Relaxed structures: Fm-3m KF(100) on F-43m AlAs(100)

9 cells of KF(100) on 8 of AlAs(100), with [01-1] along [001]; the film is strained by +1.3% and +1.3% in the plane and −0.2% along its normal. The learned potential PET-MAD placed the film on the substrate, for up to three pairs of terminations. DFT then relaxed up to 6 Å on each side of the interface, with the rest of the substrate held and the rest of the film rigid, and the same atoms of each slab alone.

The interface (56 Al, 56 As, 63 F and 63 K atoms), relaxed in r2SCAN+rVV10:
238
Lattice="8.0146 8.0146 0 -8.0146 8.0146 0 0 0 50.4" pbc="T T F"
As -2.002 3.728 7.093
As 2.004 4.293 7.096
As -6.01 7.735 7.093
As 2.005 7.735 7.093
As -2.003 8.3 7.096
As 6.011 8.3 7.096
As -2.002 11.743 7.093
As 2.004 12.307 7.096
Al 2.007 2.007 7.272
Al -2.001 6.014 7.272
Al 6.014 6.014 7.272
Al 2.007 10.021 7.272
Al -4.006 4.005 8.565
Al 0 4.005 8.565
Al -8.013 8.013 8.565
Al -4.008 8.012 8.565
Al 0.002 8.013 8.565
Al 4.007 8.012 8.565
Al -4.006 12.02 8.565
Al 0 12.019 8.565
As 0.015 2 10.015
As -3.993 6.007 10.015
As -0.015 6.009 10.015
As 4.022 6.007 10.015
As -4.022 10.016 10.015
As 0.015 10.014 10.015
As 3.992 10.016 10.015
As -0.015 14.023 10.015
Al -2.004 2.004 11.428
Al 2.004 2.004 11.428
Al -6.011 6.011 11.428
Al -2.004 6.011 11.428
Al 2.004 6.011 11.428
Al 6.011 6.011 11.428
Al -2.004 10.018 11.428
Al 2.004 10.018 11.428
As -2.004 4.007 12.845
As 2.004 4.007 12.845
As -6.011 8.015 12.845
As -2.004 8.015 12.845
As 2.004 8.015 12.845
As 6.011 8.015 12.845
As -2.004 12.022 12.845
As 2.004 12.022 12.845
Al 0 0 14.261
Al -4.007 4.007 14.261
Al 0 4.007 14.261
Al 4.007 4.007 14.261
Al -4.007 8.015 14.261
Al 0 8.015 14.261
Al 4.007 8.015 14.261
Al 0 12.022 14.261
As 0 2.004 15.678
As -4.007 6.011 15.678
As 0 6.011 15.678
As 4.007 6.011 15.678
As -4.007 10.018 15.678
As 0 10.018 15.678
As 4.007 10.018 15.678
As 0 14.026 15.678
Al -2.004 2.004 17.095
Al 2.004 2.004 17.095
Al -6.011 6.011 17.095
Al -2.004 6.011 17.095
Al 2.004 6.011 17.095
Al 6.011 6.011 17.095
Al -2.004 10.018 17.095
Al 2.004 10.018 17.095
As -2.004 4.007 18.512
As 2.004 4.007 18.512
As -6.011 8.015 18.512
As -2.004 8.015 18.512
As 2.004 8.015 18.512
As 6.011 8.015 18.512
As -2.004 12.022 18.512
As 2.004 12.022 18.512
Al -0.003 0.012 19.929
Al 0.005 4.017 19.92
Al 4.003 4.022 19.941
Al -4.008 8.022 19.9
Al 0.005 8.003 19.94
Al 4.003 8.01 19.92
Al 0.001 12.017 19.899
Al 4.011 12.012 19.93
As -0.015 2.013 21.304
As 0.057 6.008 21.333
As 3.955 6.019 21.331
As 4.025 10.012 21.308
As -3.966 6.056 21.353
As -4.042 9.98 21.373
As 0.034 10.06 21.373
As -0.043 13.983 21.352
Al -2 2.003 22.753
Al 1.906 2.018 22.813
Al -6.011 6.012 22.764
Al -1.888 5.999 22.787
Al 5.896 6.026 22.791
Al -2.004 10.021 22.798
Al 2.1 10.011 22.815
Al 2.007 6.019 22.852
Al -3.987 7.982 23.487
Al -0.018 12.056 23.475
As -2.273 4.01 24.18
As -6.187 7.99 24.239
As -1.786 8.02 24.24
As 6.288 8.012 24.186
As -2.215 12.021 24.244
As 2.177 12.052 24.244
As 2.177 3.99 24.271
As 1.838 8.044 24.28
Al -0.071 3.716 24.94
Al 4.089 8.357 24.931
F -0.193 3.262 26.615
F 4.229 8.891 26.578
K -0.347 0.538 27.262
K -3.557 3.582 27.278
K -0.644 6.333 27.337
K 4.763 5.826 27.352
K -5.955 6.077 27.376
K -3.306 8.744 27.382
K -0.603 11.43 27.381
K 2.316 3.384 27.565
F -3.255 6.068 27.592
F 2.06 6.083 27.619
K 1.773 8.785 27.571
F -0.644 14.091 27.595
F -5.917 8.781 27.69
F -0.722 8.816 27.694
F -3.198 11.359 27.699
F 2.008 11.398 27.701
F -0.682 0.803 29.989
F -3.227 3.353 30.002
F -0.617 6.045 30.066
F -5.959 6.089 30.136
K -3.296 6.1 30.119
K 2.056 6.087 30.141
F 4.729 6.13 30.068
K -0.605 14.086 30.121
K -0.604 3.427 30.156
F 2.016 3.417 30.167
K -5.947 8.738 30.177
F -3.302 8.746 30.179
K 4.711 8.746 30.163
K -0.66 8.78 30.189
F 2.09 8.758 30.167
K -3.249 11.407 30.191
F -0.607 11.441 30.179
K 2.039 11.454 30.183
K -0.617 0.748 32.775
K -3.289 3.42 32.775
F -0.617 3.42 32.775
K 2.054 3.42 32.775
K -5.96 6.091 32.775
F -3.289 6.091 32.775
K -0.617 6.091 32.775
F 2.054 6.091 32.775
K 4.726 6.091 32.775
F -5.96 8.763 32.775
K -3.289 8.763 32.775
F -0.617 8.763 32.775
K 2.054 8.763 32.775
F 4.726 8.763 32.775
F -3.289 11.434 32.775
K -0.617 11.434 32.775
F 2.054 11.434 32.775
F -0.617 14.106 32.775
F -0.617 0.748 35.408
F -3.289 3.42 35.408
K -0.617 3.42 35.408
F 2.054 3.42 35.408
F -5.96 6.091 35.408
K -3.289 6.091 35.408
F -0.617 6.091 35.408
K 2.054 6.091 35.408
F 4.726 6.091 35.408
K -5.96 8.763 35.408
F -3.289 8.763 35.408
K -0.617 8.763 35.408
F 2.054 8.763 35.408
K 4.726 8.763 35.408
K -3.289 11.434 35.408
F -0.617 11.434 35.408
K 2.054 11.434 35.408
K -0.617 14.106 35.408
K -0.617 0.748 38.041
K -3.289 3.42 38.041
F -0.617 3.42 38.041
K 2.054 3.42 38.041
K -5.96 6.091 38.041
F -3.289 6.091 38.041
K -0.617 6.091 38.041
F 2.054 6.091 38.041
K 4.726 6.091 38.041
F -5.96 8.763 38.041
K -3.289 8.763 38.041
F -0.617 8.763 38.041
K 2.054 8.763 38.041
F 4.726 8.763 38.041
F -3.289 11.434 38.041
K -0.617 11.434 38.041
F 2.054 11.434 38.041
F -0.617 14.106 38.041
F -0.618 0.751 40.688
F -3.289 3.423 40.688
K -0.608 3.428 40.676
F 2.054 3.423 40.688
F -5.961 6.094 40.688
K -3.279 6.099 40.676
F -0.618 6.094 40.688
K 2.064 6.099 40.676
F 4.725 6.094 40.688
K -5.951 8.771 40.676
F -3.289 8.766 40.688
K -0.608 8.771 40.676
F 2.054 8.766 40.688
K 4.735 8.771 40.676
K -3.28 11.442 40.676
F -0.618 11.437 40.688
K 2.064 11.442 40.676
K -0.608 14.114 40.676
K -0.618 0.748 43.311
K -3.29 3.42 43.311
F -0.619 3.418 43.29
K 2.053 3.42 43.311
K -5.961 6.091 43.311
F -3.291 6.089 43.29
K -0.618 6.091 43.311
F 2.052 6.089 43.29
K 4.725 6.091 43.311
F -5.963 8.761 43.29
K -3.29 8.763 43.311
F -0.619 8.761 43.29
K 2.053 8.763 43.311
F 4.724 8.761 43.29
F -3.291 11.432 43.29
K -0.618 11.434 43.311
F 2.052 11.432 43.29
F -0.619 14.104 43.29

The strained slab of Fm-3m KF(100) alone (63 F and 63 K atoms), relaxed in r2SCAN+rVV10:
126
Lattice="8.0146 8.0146 0 -8.0146 8.0146 0 0 0 30.24" pbc="T T F"
K -0.622 0.756 7.215
K -3.289 3.424 7.215
F -0.622 3.425 7.238
K 2.055 3.426 7.218
K -5.963 6.098 7.219
F -3.292 6.097 7.236
K -0.618 6.097 7.217
F 2.051 6.096 7.235
K 4.723 6.099 7.216
F -5.964 8.767 7.239
K -3.292 8.768 7.215
F -0.621 8.769 7.24
K 2.047 8.768 7.219
F 4.721 8.769 7.232
F -3.292 11.438 7.239
K -0.618 11.443 7.215
F 2.05 11.441 7.239
F -0.621 14.111 7.237
F -0.622 0.756 9.845
F -3.289 3.425 9.845
F 2.052 3.426 9.846
F -5.963 6.098 9.846
F -0.619 6.097 9.846
F 4.723 6.099 9.845
F -3.292 8.769 9.845
F 2.052 8.769 9.847
F -0.619 11.441 9.845
K -0.617 3.426 9.855
K -3.287 6.097 9.856
K 2.056 6.097 9.859
K -5.961 8.768 9.857
K -0.617 8.77 9.856
K 4.727 8.769 9.855
K -3.287 11.44 9.856
K 2.057 11.441 9.857
K -0.618 14.113 9.856
K -0.615 0.754 12.49
K -3.287 3.425 12.49
F -0.615 3.425 12.49
K 2.056 3.425 12.49
K -5.958 6.097 12.49
F -3.287 6.097 12.49
K -0.615 6.097 12.49
F 2.056 6.097 12.49
K 4.728 6.097 12.49
F -5.958 8.768 12.49
K -3.287 8.768 12.49
F -0.615 8.768 12.49
K 2.056 8.768 12.49
F 4.728 8.768 12.49
F -3.287 11.44 12.49
K -0.615 11.44 12.49
F 2.056 11.44 12.49
F -0.615 14.111 12.49
F -0.615 0.754 15.123
F -3.287 3.425 15.123
K -0.615 3.425 15.123
F 2.056 3.425 15.123
F -5.958 6.097 15.123
K -3.287 6.097 15.123
F -0.615 6.097 15.123
K 2.056 6.097 15.123
F 4.728 6.097 15.123
K -5.958 8.768 15.123
F -3.287 8.768 15.123
K -0.615 8.768 15.123
F 2.056 8.768 15.123
K 4.728 8.768 15.123
K -3.287 11.44 15.123
F -0.615 11.44 15.123
K 2.056 11.44 15.123
K -0.615 14.111 15.123
K -0.615 0.754 17.756
K -3.287 3.425 17.756
F -0.615 3.425 17.756
K 2.056 3.425 17.756
K -5.958 6.097 17.756
F -3.287 6.097 17.756
K -0.615 6.097 17.756
F 2.056 6.097 17.756
K 4.728 6.097 17.756
F -5.958 8.768 17.756
K -3.287 8.768 17.756
F -0.615 8.768 17.756
K 2.056 8.768 17.756
F 4.728 8.768 17.756
F -3.287 11.44 17.756
K -0.615 11.44 17.756
F 2.056 11.44 17.756
F -0.615 14.111 17.756
F -0.616 0.757 20.402
F -3.287 3.428 20.402
K -0.606 3.433 20.391
F 2.056 3.428 20.402
F -5.959 6.1 20.402
K -3.277 6.104 20.391
F -0.616 6.1 20.402
K 2.066 6.104 20.391
F 4.728 6.1 20.402
K -5.949 8.776 20.391
F -3.287 8.771 20.402
K -0.606 8.776 20.391
F 2.056 8.771 20.402
K 4.737 8.776 20.391
K -3.277 11.447 20.391
F -0.616 11.443 20.402
K 2.066 11.448 20.391
K -0.606 14.119 20.391
K -0.616 0.753 23.026
K -3.287 3.425 23.026
F -0.617 3.423 23.005
K 2.056 3.425 23.026
K -5.959 6.097 23.026
F -3.289 6.095 23.005
K -0.616 6.097 23.026
F 2.054 6.095 23.005
K 4.727 6.097 23.026
F -5.96 8.766 23.005
K -3.287 8.768 23.026
F -0.617 8.766 23.005
K 2.056 8.768 23.026
F 4.726 8.766 23.005
F -3.289 11.438 23.005
K -0.616 11.44 23.026
F 2.054 11.438 23.005
F -0.617 14.109 23.005

The interface (56 Al, 56 As, 63 F and 63 K atoms), relaxed in r2SCAN+rVV10:
238
Lattice="8.0146 8.0146 0 -8.0146 8.0146 0 0 0 53.76" pbc="T T F"
As -2.001 3.984 7.242
As -6.008 7.992 7.242
As 2.006 7.992 7.242
As -2.001 11.999 7.242
Al -3.483 4.006 9.035
Al -0.526 4.009 9.039
Al -7.49 8.014 9.035
Al -4.533 8.017 9.039
Al 0.524 8.014 9.035
Al 3.482 8.017 9.039
Al -3.483 12.021 9.035
Al -0.526 12.024 9.039
As 0.004 2.005 10.351
As -4.003 6.012 10.351
As 0 6.012 10.353
As 4.011 6.012 10.351
As -4.007 10.019 10.353
As 0.004 10.02 10.351
As 4.007 10.019 10.353
As 0 14.026 10.353
Al 2.004 2.028 11.782
Al -2.004 6.035 11.782
Al 2.005 5.987 11.78
Al 6.011 6.035 11.782
Al -2.003 9.994 11.78
Al 2.004 10.042 11.782
Al 6.012 9.994 11.78
Al 2.005 14.001 11.78
As -2.004 4.007 13.191
As 2.004 4.007 13.191
As -6.011 8.015 13.191
As -2.004 8.015 13.191
As 2.004 8.015 13.191
As 6.011 8.015 13.191
As -2.004 12.022 13.191
As 2.004 12.022 13.191
Al 0 0 14.608
Al -4.007 4.007 14.608
Al 0 4.007 14.608
Al 4.007 4.007 14.608
Al -4.007 8.015 14.608
Al 0 8.015 14.608
Al 4.007 8.015 14.608
Al 0 12.022 14.608
As 0 2.004 16.025
As -4.007 6.011 16.025
As 0 6.011 16.025
As 4.007 6.011 16.025
As -4.007 10.018 16.025
As 0 10.018 16.025
As 4.007 10.018 16.025
As 0 14.026 16.025
Al -2.004 2.004 17.442
Al 2.004 2.004 17.442
Al -6.011 6.011 17.442
Al -2.004 6.011 17.442
Al 2.004 6.011 17.442
Al 6.011 6.011 17.442
Al -2.004 10.018 17.442
Al 2.004 10.018 17.442
As -2.004 4.007 18.858
As 2.004 4.007 18.858
As -6.011 8.015 18.858
As -2.004 8.015 18.858
As 2.004 8.015 18.858
As 6.011 8.015 18.858
As -2.004 12.022 18.858
As 2.004 12.022 18.858
Al 0 0 20.275
Al -4.007 4.007 20.275
Al 0 4.007 20.275
Al 4.007 4.007 20.275
Al -4.007 8.015 20.275
Al 0 8.015 20.275
Al 4.007 8.015 20.275
Al 0 12.022 20.275
As -0.004 2.002 21.703
As -4.006 6.01 21.702
As -0.004 6.011 21.68
As 4.008 6.012 21.705
As -4.006 10.017 21.68
As -0.003 10.02 21.703
As 4.009 10.02 21.68
As 0.006 14.026 21.679
Al -1.983 6.01 23.112
Al 1.977 6.013 23.106
Al -5.99 10.007 23.103
Al -2.027 10.012 23.112
Al 2.025 10.03 23.104
Al 5.987 10.025 23.114
Al -1.974 14.027 23.103
Al 1.985 14.025 23.111
As 1.995 3.997 24.53
As 1.995 8.028 24.534
As 6.025 8.016 24.546
As -1.989 12.023 24.543
As -2.012 4.013 24.561
As -5.996 8.008 24.554
As -2.012 8.008 24.557
As 2.018 12.027 24.558
Al 4.003 4.521 25.834
Al 4.003 7.494 25.837
Al 0.019 0.539 25.866
Al -0.002 3.474 25.866
Al -4.005 4.586 25.898
Al -4.005 7.445 25.896
Al -0.006 8.548 25.866
Al 0.016 11.482 25.868
As 0.032 2.005 27.647
As 3.874 6.006 27.58
As -0.03 10.014 27.648
As -4.005 6.017 27.732
F -3.985 6.048 30.618
F -1.311 3.383 30.713
K 1.374 3.391 30.677
K -1.294 6.049 30.652
F 1.354 6.05 30.747
F -6.659 8.717 30.711
K -3.984 8.745 30.662
F -1.31 8.717 30.712
K 1.375 8.711 30.679
F 4.03 8.721 30.731
K 6.685 8.711 30.681
F -3.985 11.393 30.73
K -1.329 11.404 30.68
F 1.356 11.398 30.713
K 4.029 11.367 30.662
F -1.302 14.064 30.747
K 1.341 14.064 30.652
K 4.038 6.051 30.816
K -1.308 3.379 33.307
F 1.363 3.379 33.308
K -3.984 6.05 33.294
F -1.325 6.05 33.293
K 1.346 6.051 33.329
K -6.659 8.723 33.307
F -3.983 8.711 33.291
K -1.308 8.722 33.308
F 1.363 8.722 33.309
K 4.031 8.732 33.328
F 6.699 8.722 33.31
K -3.984 11.382 33.328
F -1.316 11.393 33.309
K 1.356 11.393 33.307
F 4.031 11.403 33.291
K -1.296 14.065 33.331
F 1.374 14.065 33.293
F 4.032 6.05 33.363
F -1.31 3.378 35.944
K 1.362 3.378 35.944
F -3.981 6.05 35.944
K -1.31 6.05 35.944
F 1.362 6.05 35.944
K 4.033 6.05 35.944
F -6.653 8.721 35.944
K -3.981 8.721 35.944
F -1.31 8.721 35.944
K 1.362 8.721 35.944
F 4.033 8.721 35.944
K 6.705 8.721 35.944
F -3.981 11.393 35.944
K -1.31 11.393 35.944
F 1.362 11.393 35.944
K 4.033 11.393 35.944
F -1.31 14.064 35.944
K 1.362 14.064 35.944
K -1.31 3.378 38.577
F 1.362 3.378 38.577
K -3.981 6.05 38.577
F -1.31 6.05 38.577
K 1.362 6.05 38.577
F 4.033 6.05 38.577
K -6.653 8.721 38.577
F -3.981 8.721 38.577
K -1.31 8.721 38.577
F 1.362 8.721 38.577
K 4.033 8.721 38.577
F 6.705 8.721 38.577
K -3.981 11.393 38.577
F -1.31 11.393 38.577
K 1.362 11.393 38.577
F 4.033 11.393 38.577
K -1.31 14.064 38.577
F 1.362 14.064 38.577
F -1.31 3.378 41.21
K 1.362 3.378 41.21
F -3.981 6.05 41.21
K -1.31 6.05 41.21
F 1.362 6.05 41.21
K 4.033 6.05 41.21
F -6.653 8.721 41.21
K -3.981 8.721 41.21
F -1.31 8.721 41.21
K 1.362 8.721 41.21
F 4.033 8.721 41.21
K 6.705 8.721 41.21
F -3.981 11.393 41.21
K -1.31 11.393 41.21
F 1.362 11.393 41.21
K 4.033 11.393 41.21
F -1.31 14.064 41.21
K 1.362 14.064 41.21
K -1.3 3.386 43.845
K -3.972 6.057 43.845
K 1.371 6.057 43.845
K -6.644 8.729 43.845
K -1.3 8.729 43.845
K 4.043 8.729 43.845
K -3.972 11.4 43.845
K 1.371 11.4 43.845
K -1.3 14.072 43.845
F 1.361 3.381 43.857
F -1.31 6.053 43.857
F 4.033 6.053 43.857
F -3.982 8.724 43.857
F 1.361 8.724 43.857
F 6.704 8.724 43.857
F -1.31 11.396 43.857
F 4.033 11.396 43.857
F 1.361 14.067 43.857
F -1.312 3.376 46.459
K 1.361 3.378 46.48
F -3.983 6.047 46.459
K -1.311 6.049 46.48
F 1.36 6.047 46.459
K 4.032 6.049 46.48
F -6.655 8.719 46.459
K -3.982 8.721 46.48
F -1.312 8.719 46.459
K 1.361 8.721 46.48
F 4.031 8.719 46.459
K 6.704 8.721 46.48
F -3.983 11.39 46.459
K -1.31 11.392 46.48
F 1.36 11.39 46.459
K 4.032 11.392 46.48
F -1.312 14.062 46.459
K 1.361 14.064 46.48
